Relaxed surfaces of ScHfRh2 (I4/mmm)

Miller indices refer to the conventional cell with roughly a = 4.5 Å, c = 6.8 Å. A slab's termination, or an adsorbate's site, needn't be the most stable one. Unless it was free, the lattice is the bulk crystal's, which may come from another functional.

A (112) slab (7 Hf, 14 Rh and 7 Sc atoms), relaxed in r2SCAN:
28
Lattice="4.6058 0 0 0 6.3802 0 0 0 28.8061" pbc="T T F"
Sc 0.281 0 7.327
Hf 0.283 3.19 7.554
Rh 2.585 1.635 7.711
Rh 2.585 4.745 7.711
Hf 2.584 0 9.742
Rh 0.282 1.591 9.824
Sc 2.584 3.19 9.813
Rh 0.282 4.789 9.824
Sc 0.282 0 12.085
Rh 2.585 1.592 12.144
Hf 0.281 3.19 12.103
Rh 2.585 4.788 12.144
Hf 2.583 0 14.403
Rh 0.28 1.592 14.403
Sc 2.583 3.19 14.403
Rh 0.28 4.788 14.403
Sc 0.279 0 16.721
Rh 2.581 1.592 16.662
Hf 0.279 3.19 16.703
Rh 2.581 4.788 16.662
Rh 0.278 1.591 18.983
Sc 2.582 3.19 18.993
Rh 0.278 4.789 18.983
Hf 2.582 0 19.064
Rh 2.581 1.635 21.095
Rh 2.581 4.745 21.095
Hf 0.278 3.19 21.252
Sc 0.279 0 21.479

A (100) slab (7 Hf, 14 Rh and 7 Sc atoms), relaxed in r2SCAN:
28
Lattice="4.5115 0 0 0 6.6443 0 0 0 28.5344" pbc="T T F"
Sc 0 0 7.26
Hf 0 3.322 7.477
Rh 2.256 1.718 7.672
Rh 2.256 4.926 7.672
Hf 2.256 0 9.657
Sc 2.256 3.322 9.736
Rh 0 1.654 9.758
Rh 0 4.99 9.758
Sc 0 0 11.973
Rh 2.256 1.658 12.041
Hf 0 3.322 11.994
Rh 2.256 4.987 12.041
Hf 2.256 0 14.267
Rh 0 1.655 14.267
Sc 2.256 3.322 14.267
Rh 0 4.989 14.267
Rh 2.256 1.658 16.493
Hf 0 3.322 16.54
Rh 2.256 4.987 16.493
Sc 0 0 16.562
Rh 0 1.654 18.776
Sc 2.256 3.322 18.798
Rh 0 4.99 18.776
Hf 2.256 0 18.877
Rh 2.256 1.718 20.863
Rh 2.256 4.926 20.863
Hf 0 3.322 21.057
Sc 0 0 21.274

A (213) slab (14 Hf, 28 Rh and 14 Sc atoms), relaxed in r2SCAN:
56
Lattice="9.2116 0 0 2.2095 9.843 0 0 0 25.4405" pbc="T T F"
Sc 2.412 9.805 7.637
Rh 2.283 1.578 8.18
Rh 7.303 1.568 8.179
Hf 9.388 3.144 8.341
Hf 4.787 3.023 8.355
Rh 2.517 4.608 8.796
Rh 7.023 4.596 8.802
Sc 4.741 6.215 8.79
Sc 9.377 6.271 8.82
Rh 2.432 7.845 9.466
Rh 7.04 7.725 9.562
Hf 4.803 9.292 9.699
Hf 9.248 9.309 9.715
Rh 9.407 0.997 10.189
Rh 4.798 1.056 10.173
Sc 2.467 2.57 10.513
Sc 7.108 2.577 10.514
Rh 4.766 4.114 10.848
Rh 9.383 4.139 10.879
Hf 2.466 5.685 11.166
Hf 7.053 5.677 11.177
Rh 4.721 7.189 11.58
Rh 9.374 7.188 11.59
Sc 7.026 8.728 11.986
Sc 2.43 8.751 11.977
Rh 2.498 0.443 12.321
Rh 7.116 0.451 12.317
Hf 4.791 2.025 12.7
Hf 9.4 2.027 12.74
Rh 2.481 3.609 13.119
Rh 7.075 3.6 13.123
Sc 4.758 5.144 13.464
Sc 9.375 5.167 13.454
Rh 2.468 6.706 13.86
Rh 7.026 6.707 13.85
Hf 4.723 8.21 14.275
Hf 9.347 8.218 14.264
Rh 2.423 9.781 14.593
Rh 7.017 9.756 14.561
Sc 2.513 1.481 14.928
Sc 7.083 1.474 14.926
Rh 9.393 2.996 15.268
Rh 4.784 3.054 15.251
Hf 2.386 4.603 15.741
Hf 7.153 4.586 15.725
Rh 9.36 6.169 15.878
Rh 4.757 6.05 15.975
Sc 7.024 7.624 16.621
Rh 4.672 9.286 16.645
Rh 9.378 9.299 16.638
Sc 2.448 7.68 16.651
Hf 4.803 0.907 17.1
Hf 9.404 1.029 17.086
Rh 2.696 2.473 17.261
Rh 6.888 2.483 17.261
Sc 4.777 4.09 17.804

A (101) slab (8 Hf, 16 Rh and 8 Sc atoms), relaxed in r2SCAN:
32
Lattice="4.5115 0 0 0 8.0312 0 0 0 29.9296" pbc="T T F"
Sc 0 0.318 7.601
Rh 2.256 1.468 8.644
Rh 0 5.823 8.701
Hf 0 3.017 9.243
Hf 2.256 6.924 9.39
Rh 0 0.326 10.363
Rh 2.256 4.221 10.354
Sc 2.256 1.624 11.197
Sc 0 5.617 11.217
Rh 0 2.939 12.163
Rh 2.256 6.962 12.213
Hf 0 0.284 13.093
Hf 2.256 4.284 13.071
Rh 2.256 1.613 14.049
Rh 0 5.638 14.049
Sc 0 2.972 14.954
Sc 2.256 6.969 14.976
Rh 0 0.297 15.881
Rh 2.256 4.303 15.881
Hf 2.256 1.626 16.837
Hf 0 5.657 16.858
Rh 0 2.979 17.717
Rh 2.256 7.002 17.766
Sc 0 0.286 18.732
Sc 2.256 4.324 18.713
Rh 2.256 1.584 19.566
Rh 0 5.72 19.575
Hf 0 3.017 20.54
Hf 2.256 6.924 20.687
Rh 2.256 4.118 21.228
Rh 0 0.442 21.285
Sc 2.256 1.592 22.329
